Relaxed structures from a DFT study of interstitial H in amorphous In-Ga-Zn oxide (In:Ga:Zn = 4:1:1)

They can include metastable forms and reference structures, such as a clean host or a free molecule. Learned potentials proposed many of the starting structures, and made any amorphous part.

A periodic cell (Ga12HIn48O102Zn12, charge +1), relaxed in r2SCAN:
175
Lattice="13.1555 0 0 0 13.1555 0 0 0 13.1555" pbc="T T T"
O 1.112 0.589 0.133
In 3.593 7.265 0.112
O 4.899 3.43 0.166
In 7.164 6.897 0.448
In 8.865 3.726 0.483
O 9.605 11.138 0.612
O 2.38 5.555 0.74
Ga 11.43 1.524 0.788
In 5.995 1.68 0.784
O 2.453 11.49 0.772
O 9.601 1.716 1.011
In 2.977 0.447 1.111
O 12.159 5.275 1.186
In 10.541 6.633 1.156
In 0.389 11.969 1.24
O 11.643 12.907 1.211
O 0.81 8.261 1.255
O 7.382 0.162 1.56
In 3.688 4.174 1.63
O 8.888 7.924 1.597
O 5.41 10.695 1.574
O 7.356 3.049 1.811
In 3.434 9.927 1.84
In 0.71 6.259 1.996
O 9.729 4.721 2.134
O 6.414 5.879 2.067
O 3.823 7.887 2.099
O 2.735 2.381 2.22
O 12.051 2.479 2.255
O 4.744 0.525 2.397
H 6.045 9.33 2.499
O 12.316 10.706 2.514
In 10.42 11.54 2.514
Ga 11.663 4.257 2.664
O 1.324 0.06 2.879
In 8.563 1.504 2.881
O 11.83 7.282 2.947
In 6.241 12.117 2.88
In 0.798 2.221 3.182
O 0.613 4.397 3.225
In 7.78 4.845 3.222
O 6.366 8.689 3.178
In 13.126 8.944 3.178
O 8.508 10.919 3.322
In 5.093 6.899 3.383
O 1.973 10.112 3.385
O 3.904 5.026 3.528
In 8.475 8.745 3.471
O 10.088 0.069 3.857
O 1.606 7.021 3.86
In 3.801 1.633 3.964
O 7.281 0.385 4.24
O 8.714 6.544 4.318
O 8.358 3.117 4.394
O 5.38 2.813 4.499
O 11.188 4.689 4.455
O 5.38 11.095 4.486
In 1.633 11.935 4.584
In 2.093 5.08 4.666
In 10.819 6.893 4.71
O 10.194 8.943 4.729
O 6.277 5.645 4.77
Zn 8.578 12.202 4.835
O 12.844 1.974 4.981
O 2.248 2.779 5.021
In 2.445 8.698 4.954
O 3.15 0.139 5.217
In 11.678 0.326 5.186
O 4.551 8.102 5.196
Ga 5.09 4.374 5.431
O 0.167 8.8 5.401
Ga 5.825 9.524 5.405
O 12.855 11.8 5.357
Zn 9.51 4.12 5.522
O 7.484 8.644 5.53
In 6.939 1.962 5.656
Ga 7.399 6.716 5.866
In 12.472 3.815 5.988
O 2.714 10.618 5.963
In 4.525 12.079 6.231
O 0.821 5.191 6.298
O 3.73 5.284 6.313
In 9.245 9.429 6.516
Ga 1.818 1.928 6.635
Zn 12.673 10.25 6.575
O 8.757 11.511 6.586
O 8.386 5.37 6.727
O 11.434 6.687 6.711
In 0.383 7.167 6.812
O 2.465 7.765 6.829
O 5.777 0.56 6.923
O 8.499 1.348 6.877
O 5.945 3.586 6.968
O 10.668 3.738 7.021
Ga 4.237 7.09 6.979
O 5.646 10.439 7.024
O 11.173 0.463 7.199
O 6.109 7.022 7.264
O 1.395 0.317 7.466
O 0.3 2.73 7.566
O 10.979 9.995 7.648
Zn 9.998 2.114 7.827
O 3.187 2.535 7.787
Ga 2.454 10.471 7.797
Zn 10.51 11.861 7.77
In 7.612 12.899 7.848
In 10.079 5.757 8.008
O 8.945 8.026 8.054
O 0.69 10.356 8.149
O 3.604 11.947 8.219
Zn 12.827 0.488 8.275
In 5.15 2.009 8.405
In 7.223 4.456 8.412
In 3.172 4.562 8.358
O 3.895 6.509 8.804
Zn 7.106 7.816 8.821
O 0.583 7.065 8.859
O 3.438 9.365 8.922
In 5.128 10.617 9.124
O 6.99 2.462 9.192
O 9.108 4.418 9.243
In 2.462 0.25 9.299
Ga 0.383 3.306 9.305
O 9.117 12.119 9.252
In 10.338 8.823 9.481
O 6.529 12.23 9.468
O 11.951 12.334 9.5
O 10.065 1.701 9.716
O 1.653 4.535 9.744
In 2.306 7.829 9.723
O 6.799 9.496 9.723
O 6.984 6.061 9.856
O 10.366 6.7 9.943
O 4.545 3.965 10.021
O 12.108 4.242 9.978
O 4.231 1.08 10.072
O 0.736 1.614 10.092
In 12.367 6.394 10.232
In 0.063 10.686 10.158
Ga 10.417 13.123 10.157
Ga 7.891 10.938 10.303
O 12.147 8.899 10.438
In 5.039 5.938 10.625
O 1.651 12.027 10.581
Zn 8.115 2.213 10.669
Zn 10.934 3.044 10.93
Zn 8.892 5.451 10.897
O 9.383 9.96 10.92
O 1.512 9.212 11.175
O 4.646 11.264 11.204
Zn 5.65 13.051 11.19
O 3.042 6.593 11.32
In 4.005 2.586 11.58
O 9.198 3.446 11.681
In 1.65 5.074 11.858
In 2.71 10.799 11.869
O 10.231 13.08 11.93
O 7.089 1.21 12.047
Ga 0.677 1.752 11.978
O 0.19 6.502 11.997
O 7.277 11.56 11.977
O 2.028 3.061 12.207
O 12.088 2.238 12.365
In 13.007 8.626 12.532
O 5.395 6.445 12.591
O 12.886 10.828 12.564
O 4.408 0.785 12.75
O 7.223 8.759 12.745
In 5.795 10.216 12.689
Zn 11.216 11.653 12.712
O 8.803 5.825 12.831
O 3.847 9.297 12.919
In 9.231 9.253 12.931
O 11.009 8.172 13.006
In 8.468 12.957 12.993

A periodic cell (Ga12HIn48O102Zn12, charge +1), relaxed in HSE06:
175
Lattice="13.1555 0 0 0 13.1555 0 0 0 13.1555" pbc="T T T"
In 3.622 7.276 0.123
O 1.144 0.602 0.151
O 4.881 3.415 0.204
In 7.177 6.896 0.45
In 8.886 3.726 0.486
O 9.624 11.128 0.598
O 2.392 5.581 0.734
Ga 11.44 1.52 0.807
In 6.01 1.687 0.773
O 2.473 11.502 0.792
O 9.618 1.725 1.029
In 2.993 0.451 1.114
O 12.163 5.3 1.198
In 10.555 6.653 1.168
O 0.765 8.245 1.234
O 11.655 12.905 1.212
In 0.405 11.978 1.253
O 7.385 0.155 1.556
In 3.635 4.157 1.629
O 8.901 7.915 1.605
O 5.406 10.711 1.587
O 7.373 3.045 1.794
In 3.448 9.931 1.848
In 0.719 6.264 1.99
O 9.735 4.725 2.123
O 6.445 5.902 2.078
O 3.846 7.898 2.099
O 2.725 2.366 2.24
O 12.081 2.497 2.239
O 4.749 0.554 2.39
H 6.061 9.325 2.524
In 10.443 11.525 2.494
O 12.341 10.724 2.558
Ga 11.669 4.262 2.656
O 1.304 0.063 2.892
In 8.561 1.499 2.87
In 6.201 12.153 2.877
O 11.819 7.295 2.958
In 0.797 2.225 3.202
O 0.648 4.401 3.2
In 7.786 4.838 3.211
O 6.377 8.682 3.192
In 13.13 8.935 3.158
O 8.581 10.878 3.308
In 5.093 6.886 3.378
O 1.991 10.102 3.382
O 3.885 5.03 3.5
In 8.48 8.729 3.47
O 10.096 0.055 3.835
O 1.606 7.032 3.84
In 3.794 1.635 3.972
O 7.299 0.383 4.231
O 8.709 6.507 4.323
O 8.348 3.108 4.388
O 11.19 4.686 4.44
O 5.359 2.795 4.547
O 5.446 11.105 4.505
In 1.643 11.924 4.564
In 2.095 5.092 4.65
In 10.809 6.872 4.699
O 10.17 8.894 4.75
O 6.258 5.628 4.764
Zn 8.582 12.164 4.792
In 2.443 8.695 4.949
O 12.791 2.005 4.96
O 2.238 2.753 5.029
O 3.196 0.08 5.149
In 11.684 0.328 5.135
O 4.546 8.106 5.183
O 0.171 8.801 5.395
Ga 5.829 9.513 5.412
O 12.893 11.847 5.39
Zn 9.496 4.135 5.514
Ga 5.103 4.361 5.477
O 7.482 8.625 5.54
In 6.946 1.943 5.655
Ga 7.376 6.702 5.853
In 12.448 3.823 5.995
O 2.711 10.613 5.957
O 0.789 5.207 6.238
In 4.525 12.064 6.227
O 3.727 5.267 6.325
In 9.244 9.391 6.523
Zn 12.677 10.25 6.562
O 8.727 11.472 6.557
Ga 1.833 1.996 6.68
O 8.37 5.38 6.732
O 11.432 6.656 6.688
In 0.377 7.162 6.79
O 2.454 7.738 6.797
O 5.769 0.548 6.926
O 8.436 1.331 6.948
O 5.981 3.576 6.981
O 10.645 3.721 7.008
Ga 4.221 7.077 6.969
O 5.63 10.437 7.028
O 11.154 0.424 7.144
O 6.088 7.023 7.246
O 1.447 0.372 7.489
O 0.328 2.777 7.558
O 10.973 9.986 7.628
Zn 10.456 11.838 7.735
Zn 9.995 2.086 7.81
O 3.222 2.593 7.799
Ga 2.443 10.503 7.787
In 7.58 12.817 7.815
In 10.048 5.805 7.991
Zn 12.836 0.315 8.14
O 8.961 8.02 8.08
O 0.68 10.478 8.139
O 3.602 11.959 8.219
In 5.168 1.999 8.392
In 7.222 4.483 8.43
In 3.169 4.587 8.414
O 3.873 6.53 8.807
O 0.539 7.162 8.844
Zn 7.096 7.817 8.807
O 3.4 9.378 8.904
In 5.096 10.612 9.129
O 9.107 4.48 9.243
O 9.101 12.072 9.234
In 2.476 0.255 9.334
O 6.896 2.581 9.298
Ga 0.414 3.252 9.319
In 10.384 8.814 9.489
O 6.519 12.208 9.46
O 11.947 12.364 9.493
O 10.007 1.674 9.709
O 1.577 4.611 9.724
In 2.284 7.852 9.73
O 6.747 9.484 9.716
O 6.945 6.078 9.842
O 10.477 6.703 9.905
O 12.104 4.133 9.972
O 4.239 1.108 10.07
O 0.853 1.633 10.147
O 4.451 4.027 10.107
Ga 10.385 13.1 10.132
In 12.437 6.22 10.159
In 0.085 10.741 10.16
Ga 7.864 10.896 10.299
O 12.126 9.057 10.487
In 5.032 5.97 10.638
O 1.674 12.033 10.604
Zn 8.104 2.209 10.682
Zn 10.927 2.965 10.948
Zn 8.932 5.446 10.911
O 9.321 9.882 10.899
O 1.516 9.228 11.179
O 4.635 11.251 11.217
Zn 5.642 13.043 11.187
O 3.051 6.64 11.327
In 4.008 2.595 11.6
O 9.208 3.443 11.692
In 1.691 5.11 11.859
O 0.194 6.5 11.93
In 2.704 10.796 11.898
O 10.203 13.043 11.904
Ga 0.711 1.78 12.015
O 7.268 11.541 11.97
O 7.1 1.185 12.061
O 2.044 3.11 12.232
O 12.103 2.199 12.373
In 12.987 8.626 12.491
O 5.406 6.464 12.594
O 12.918 10.842 12.622
In 5.789 10.22 12.708
Zn 11.242 11.668 12.712
O 4.412 0.8 12.751
O 8.8 5.825 12.827
O 7.217 8.777 12.805
In 9.23 9.25 12.926
O 3.848 9.306 12.94
O 11.001 8.179 13.011
In 8.459 12.92 12.989

A periodic cell (Ga12In48O102Zn12), relaxed in r2SCAN:
174
Lattice="13.1555 0 0 0 13.1555 0 0 0 13.1555" pbc="T T T"
O 1.141 0.596 0.175
O 4.926 3.413 0.196
In 3.533 7.31 0.169
In 7.137 6.896 0.443
In 8.868 3.723 0.487
O 9.617 11.12 0.607
Ga 11.451 1.5 0.81
In 6.008 1.654 0.803
O 2.398 5.539 0.762
O 2.479 11.48 0.823
O 9.627 1.725 1.011
In 3.02 0.421 1.13
O 12.134 5.251 1.184
In 10.52 6.635 1.172
O 0.799 8.199 1.21
O 11.657 12.883 1.226
In 0.417 11.951 1.264
O 5.38 10.961 1.402
O 7.429 0.168 1.563
O 8.846 7.927 1.598
In 3.748 4.196 1.667
O 7.368 3.044 1.821
In 3.615 9.988 1.934
In 0.694 6.22 1.985
O 9.72 4.717 2.144
O 6.404 5.884 2.076
O 2.756 2.394 2.223
O 3.792 7.913 2.16
O 12.064 2.468 2.268
O 4.781 0.554 2.41
O 12.336 10.687 2.546
In 10.423 11.486 2.515
Ga 11.646 4.242 2.671
O 1.337 0.061 2.899
In 8.582 1.497 2.882
O 11.823 7.277 2.93
In 6.309 12.068 2.87
In 0.823 2.227 3.18
O 0.615 4.394 3.231
In 7.764 4.833 3.232
In 0.019 8.908 3.151
O 8.465 10.928 3.3
In 5.139 6.967 3.41
O 6.29 8.745 3.45
O 2.008 10.101 3.386
In 8.359 8.726 3.482
O 3.907 5.06 3.564
O 10.104 0.042 3.837
O 1.55 7.028 3.861
In 3.812 1.632 3.964
O 7.306 0.375 4.254
O 8.703 6.521 4.306
O 8.377 3.1 4.401
O 5.227 11.123 4.388
O 5.387 2.823 4.486
O 11.191 4.679 4.46
In 1.636 11.921 4.577
In 2.081 5.095 4.683
In 10.79 6.904 4.678
O 10.136 8.947 4.684
O 6.277 5.628 4.78
Zn 8.606 12.184 4.822
O 12.856 1.962 4.971
O 2.26 2.794 5.027
In 2.437 8.687 4.975
In 11.685 0.318 5.161
Ga 5.84 9.499 5.235
O 3.102 0.192 5.266
O 4.504 8.075 5.302
Ga 5.066 4.38 5.426
O 0.152 8.809 5.397
O 12.869 11.81 5.384
Zn 9.514 4.134 5.527
In 6.944 1.969 5.652
O 7.501 8.602 5.707
Ga 7.383 6.703 5.879
In 12.469 3.783 5.999
O 2.693 10.623 5.966
In 4.512 12.071 6.185
O 0.793 5.18 6.312
O 3.705 5.265 6.341
In 9.277 9.373 6.538
Ga 1.867 1.878 6.617
Zn 12.694 10.248 6.589
O 8.807 11.48 6.559
O 8.388 5.36 6.713
O 11.399 6.702 6.682
In 0.342 7.163 6.804
O 2.405 7.728 6.845
O 5.769 0.552 6.896
O 8.449 1.347 6.941
O 5.702 10.479 6.912
O 5.936 3.577 6.956
O 10.666 3.729 7.033
Ga 4.215 7.082 7.003
O 11.153 0.457 7.171
O 6.101 6.873 7.329
O 1.423 0.288 7.487
O 0.318 2.671 7.556
O 10.999 9.969 7.653
Zn 9.976 2.115 7.833
O 3.183 2.525 7.818
Ga 2.452 10.497 7.798
Zn 10.527 11.839 7.752
In 7.595 12.803 7.775
In 10.049 5.8 8.01
O 9.001 7.966 8.111
Zn 12.831 0.458 8.2
O 0.696 10.406 8.173
O 3.624 11.951 8.207
In 5.168 1.991 8.378
In 7.158 4.546 8.407
In 3.144 4.561 8.385
O 3.849 6.519 8.825
Zn 7.122 7.792 8.816
O 0.5 7.149 8.866
O 3.459 9.347 8.856
In 5.148 10.609 9.051
O 9.058 4.47 9.234
O 9.126 12.076 9.221
In 2.492 0.248 9.32
O 6.886 2.616 9.286
Ga 0.406 3.228 9.299
O 6.538 12.224 9.437
In 10.404 8.782 9.515
O 11.962 12.375 9.487
O 9.996 1.677 9.722
O 1.552 4.596 9.716
In 2.273 7.857 9.701
O 6.815 9.497 9.651
O 12.074 4.091 9.939
O 6.953 6.094 9.925
O 10.463 6.663 9.97
O 4.269 1.084 10.071
O 0.811 1.593 10.126
O 4.434 4.029 10.098
Ga 10.396 13.101 10.138
In 12.434 6.169 10.19
In 0.094 10.753 10.191
Ga 7.909 10.913 10.273
O 12.152 9.034 10.503
O 1.695 12.047 10.635
Zn 8.092 2.23 10.66
In 5.002 5.984 10.669
Zn 8.902 5.44 10.911
O 9.372 9.915 10.908
Zn 10.927 2.947 10.97
O 1.542 9.229 11.178
O 4.657 11.234 11.156
Zn 5.658 13.027 11.177
O 3.013 6.653 11.342
In 4.04 2.577 11.599
O 9.207 3.444 11.684
In 1.707 5.075 11.871
In 2.741 10.794 11.923
O 7.303 11.557 11.936
O 10.246 13.049 11.917
O 7.102 1.199 12.048
Ga 0.718 1.74 12.005
O 0.185 6.454 11.973
O 2.053 3.064 12.203
O 12.115 2.195 12.377
In 12.998 8.599 12.49
O 12.921 10.829 12.611
O 4.424 0.772 12.744
O 5.332 6.449 12.652
O 7.221 8.734 12.684
In 5.817 10.216 12.657
Zn 11.241 11.639 12.723
O 8.786 5.819 12.839
In 9.222 9.237 12.923
O 11.001 8.165 13.022
O 3.882 9.311 12.966
In 8.479 12.944 12.98

A periodic cell (Ga12In48O102Zn12), relaxed in HSE06:
174
Lattice="13.1555 0 0 0 13.1555 0 0 0 13.1555" pbc="T T T"
O 1.167 0.598 0.172
O 4.889 3.402 0.226
In 3.598 7.292 0.158
In 7.164 6.902 0.445
In 8.883 3.732 0.491
O 9.624 11.119 0.598
O 2.404 5.564 0.75
Ga 11.455 1.509 0.823
In 6.011 1.667 0.792
O 2.476 11.48 0.817
O 9.64 1.747 1.039
In 3.027 0.415 1.126
O 12.148 5.292 1.204
In 10.54 6.662 1.192
O 0.75 8.207 1.217
O 11.662 12.891 1.223
In 0.418 11.962 1.265
O 5.352 10.946 1.428
O 7.425 0.167 1.555
O 8.869 7.929 1.609
In 3.671 4.165 1.665
O 7.377 3.047 1.801
In 3.582 9.964 1.906
In 0.714 6.239 1.986
O 9.73 4.728 2.13
O 6.445 5.912 2.08
O 3.824 7.904 2.132
O 2.739 2.364 2.245
O 12.096 2.495 2.248
O 4.782 0.572 2.394
In 10.433 11.491 2.501
O 12.342 10.704 2.565
Ga 11.656 4.256 2.662
O 1.311 0.055 2.902
In 8.574 1.502 2.872
In 6.277 12.098 2.859
O 11.808 7.299 2.954
In 0.005 8.915 3.148
In 0.818 2.226 3.205
O 0.661 4.398 3.206
In 7.773 4.835 3.22
O 8.514 10.908 3.287
In 5.142 6.95 3.401
O 2.02 10.09 3.383
O 3.895 5.053 3.532
O 6.31 8.705 3.473
In 8.364 8.725 3.479
O 10.115 0.032 3.833
O 1.564 7.038 3.844
In 3.807 1.617 3.973
O 7.322 0.386 4.237
O 8.706 6.487 4.322
O 8.364 3.102 4.392
O 11.196 4.686 4.444
O 5.345 11.132 4.433
O 5.361 2.796 4.538
In 1.649 11.909 4.56
In 2.092 5.105 4.662
In 10.781 6.897 4.683
O 10.109 8.916 4.707
O 6.268 5.607 4.772
Zn 8.601 12.165 4.796
O 12.797 1.995 4.955
O 2.247 2.752 5.034
In 2.431 8.683 4.974
In 11.695 0.318 5.136
O 3.166 0.103 5.187
Ga 5.848 9.471 5.245
O 4.488 8.064 5.277
O 0.152 8.803 5.397
O 12.902 11.843 5.403
Zn 9.504 4.152 5.515
Ga 5.084 4.364 5.465
In 6.951 1.95 5.65
O 7.5 8.587 5.725
Ga 7.368 6.69 5.869
In 12.45 3.804 5.995
O 2.683 10.607 5.964
O 0.77 5.203 6.242
In 4.527 12.042 6.191
O 3.706 5.248 6.344
In 9.264 9.363 6.542
Zn 12.692 10.25 6.576
O 8.76 11.467 6.551
Ga 1.856 1.969 6.676
O 8.379 5.369 6.729
O 11.403 6.678 6.675
In 0.345 7.157 6.796
O 2.403 7.715 6.827
O 5.772 0.539 6.907
O 5.642 10.423 6.936
O 8.424 1.337 6.969
O 5.972 3.566 6.971
O 10.652 3.718 7.013
Ga 4.204 7.068 6.981
O 11.158 0.421 7.146
O 6.08 6.882 7.303
O 1.458 0.357 7.508
O 0.342 2.753 7.553
O 10.985 9.972 7.636
Zn 10.469 11.827 7.733
Zn 9.988 2.093 7.816
O 3.223 2.58 7.819
Ga 2.442 10.508 7.793
In 7.582 12.789 7.781
In 10.036 5.824 8.002
Zn 12.843 0.306 8.136
O 9.005 7.978 8.123
O 0.683 10.494 8.164
O 3.617 11.953 8.208
In 5.182 1.983 8.373
In 7.183 4.533 8.419
In 3.159 4.58 8.426
O 3.846 6.53 8.822
Zn 7.109 7.794 8.789
O 0.499 7.174 8.857
O 3.409 9.366 8.882
In 5.121 10.594 9.061
O 9.075 4.495 9.236
O 9.111 12.06 9.224
In 2.501 0.24 9.343
O 6.851 2.646 9.33
Ga 0.424 3.213 9.318
O 6.527 12.2 9.431
In 10.414 8.784 9.516
O 11.956 12.376 9.504
O 9.985 1.665 9.715
O 1.54 4.618 9.717
In 2.266 7.857 9.718
O 6.775 9.482 9.657
O 6.938 6.089 9.89
O 10.516 6.672 9.934
O 12.094 4.064 9.962
O 4.262 1.106 10.067
Ga 10.38 13.092 10.131
O 0.878 1.613 10.16
O 4.402 4.056 10.15
In 12.465 6.128 10.156
In 0.101 10.764 10.192
Ga 7.881 10.884 10.273
O 12.13 9.096 10.518
O 1.703 12.035 10.635
Zn 8.088 2.227 10.674
In 5.015 5.993 10.659
Zn 8.925 5.439 10.916
O 9.328 9.869 10.896
Zn 10.925 2.924 10.973
O 1.528 9.23 11.184
O 4.647 11.226 11.173
Zn 5.643 13.023 11.174
O 3.037 6.666 11.342
In 4.027 2.587 11.613
O 9.213 3.44 11.696
In 1.722 5.104 11.867
O 0.197 6.469 11.931
In 2.732 10.781 11.924
O 7.287 11.543 11.934
O 10.212 13.037 11.906
Ga 0.733 1.765 12.029
O 7.101 1.183 12.057
O 2.054 3.103 12.226
O 12.12 2.175 12.383
In 12.983 8.607 12.483
O 5.378 6.462 12.624
O 12.924 10.838 12.633
O 4.42 0.788 12.743
In 5.804 10.224 12.682
Zn 11.248 11.664 12.724
O 8.788 5.821 12.833
O 7.219 8.764 12.753
In 9.224 9.243 12.924
O 10.993 8.169 13.018
O 3.876 9.303 12.961
In 8.459 12.917 12.974

A periodic cell (Ga12HIn48O102Zn12, charge +1), relaxed in r2SCAN:
175
Lattice="13.1555 0 0 0 13.1555 0 0 0 13.1555" pbc="T T T"
O 1.144 0.577 0.138
O 4.936 3.414 0.2
In 3.481 7.318 0.154
In 7.115 6.903 0.448
In 8.802 3.698 0.482
O 9.612 11.116 0.628
O 2.37 5.539 0.721
Ga 11.43 1.493 0.793
In 5.992 1.638 0.828
O 2.466 11.467 0.829
O 9.609 1.724 1.025
In 3.007 0.418 1.134
O 11.978 5.162 1.125
In 10.439 6.612 1.138
O 0.821 8.149 1.204
In 0.409 11.96 1.244
O 11.652 12.88 1.229
O 5.386 10.948 1.422
O 7.421 0.154 1.585
In 3.719 4.201 1.633
O 8.831 7.935 1.605
O 7.336 3.023 1.846
In 0.544 6.129 1.801
In 3.622 10.002 1.966
O 6.409 5.893 2.088
O 2.752 2.396 2.212
O 9.635 4.692 2.155
O 3.714 7.878 2.205
O 12.037 2.46 2.267
O 4.768 0.544 2.43
O 12.347 10.665 2.511
In 10.431 11.479 2.534
Ga 11.486 4.192 2.64
O 1.335 0.078 2.879
In 8.576 1.48 2.897
O 11.902 7.213 2.92
In 6.304 12.062 2.894
H 2.509 7.353 3.046
O 0.685 4.441 3.136
In 0.04 8.901 3.125
In 0.809 2.256 3.151
In 7.727 4.809 3.257
O 8.471 10.918 3.324
In 5.165 6.965 3.425
O 6.269 8.753 3.445
O 2.027 10.107 3.428
O 3.912 5.093 3.51
In 8.351 8.724 3.492
O 1.767 7.13 3.704
O 10.112 0.035 3.856
In 3.814 1.654 3.961
O 7.304 0.358 4.27
O 8.703 6.51 4.319
O 8.374 3.087 4.416
O 11.167 4.659 4.434
O 5.186 11.115 4.392
O 5.389 2.833 4.519
In 2.123 5.048 4.624
In 1.629 11.972 4.572
In 10.803 6.88 4.659
O 10.164 8.923 4.661
O 6.274 5.628 4.803
Zn 8.617 12.181 4.84
O 12.862 1.969 4.953
O 2.26 2.815 5.011
In 2.441 8.811 5.121
In 11.687 0.332 5.19
Ga 5.836 9.505 5.248
O 3.09 0.237 5.291
O 4.483 8.092 5.315
O 0.195 8.777 5.375
O 12.861 11.801 5.362
Zn 9.505 4.121 5.549
Ga 5.1 4.37 5.492
In 6.956 1.954 5.665
O 7.511 8.611 5.687
Ga 7.402 6.704 5.893
In 12.477 3.797 5.967
O 2.659 10.716 6.031
O 0.716 5.302 6.081
In 4.51 12.094 6.195
O 3.703 5.256 6.341
In 9.302 9.362 6.518
Ga 1.892 1.89 6.615
Zn 12.699 10.245 6.565
O 8.824 11.468 6.573
O 8.389 5.349 6.734
O 11.382 6.72 6.687
O 5.796 0.539 6.9
O 8.483 1.333 6.932
In 0.318 7.176 6.856
O 2.4 7.712 6.891
O 5.688 10.485 6.914
O 5.952 3.569 6.999
O 10.69 3.727 7.031
Ga 4.224 7.072 7.006
O 11.189 0.451 7.211
O 6.11 6.894 7.322
O 1.404 0.321 7.512
O 0.419 2.811 7.508
O 11.016 9.958 7.644
Zn 9.991 2.116 7.847
O 3.236 2.493 7.813
Zn 10.531 11.827 7.77
In 7.618 12.803 7.788
Ga 2.43 10.601 7.876
In 10.06 5.79 8.019
O 8.999 7.972 8.099
O 0.67 10.391 8.178
O 3.645 12.009 8.234
Zn 12.84 0.385 8.275
In 5.202 1.944 8.402
In 3.228 4.526 8.407
In 7.187 4.513 8.442
O 3.883 6.516 8.828
Zn 7.127 7.794 8.815
O 0.52 7.073 8.9
O 3.438 9.397 8.873
In 5.158 10.616 9.056
O 9.092 4.445 9.244
O 9.131 12.083 9.236
In 2.489 0.295 9.344
O 6.936 2.56 9.279
Ga 0.406 3.265 9.277
O 6.543 12.229 9.448
In 10.38 8.791 9.513
O 11.945 12.323 9.533
O 10.032 1.684 9.736
O 1.627 4.556 9.706
In 2.29 7.859 9.672
O 6.827 9.501 9.653
O 6.976 6.089 9.931
O 12.11 4.151 9.968
O 10.409 6.673 9.993
O 4.277 1.088 10.102
O 0.763 1.601 10.098
O 4.501 4.028 10.118
In 0.081 10.708 10.212
Ga 10.396 13.105 10.164
In 12.384 6.258 10.271
Ga 7.912 10.919 10.284
O 12.164 8.936 10.483
O 1.705 12.012 10.588
Zn 8.112 2.207 10.684
In 5.022 5.998 10.684
Zn 8.893 5.445 10.914
O 9.394 9.94 10.921
Zn 10.938 2.992 10.964
O 1.543 9.211 11.19
O 4.661 11.222 11.174
Zn 5.662 13.019 11.199
O 3.015 6.662 11.32
In 4.057 2.578 11.617
O 9.207 3.451 11.691
In 1.725 5.061 11.807
In 2.742 10.789 11.923
O 7.301 11.553 11.949
O 10.235 13.06 11.942
Ga 0.704 1.746 11.991
O 0.186 6.425 12.048
O 7.102 1.2 12.073
O 2.057 3.05 12.19
O 12.107 2.201 12.377
In 12.996 8.599 12.505
O 12.899 10.816 12.582
O 5.301 6.463 12.677
O 7.221 8.731 12.675
In 5.816 10.212 12.673
Zn 11.222 11.635 12.729
O 4.423 0.762 12.764
O 8.761 5.814 12.855
In 9.219 9.245 12.93
O 10.999 8.159 13.037
O 3.876 9.31 13.014
In 8.469 12.938 13.003
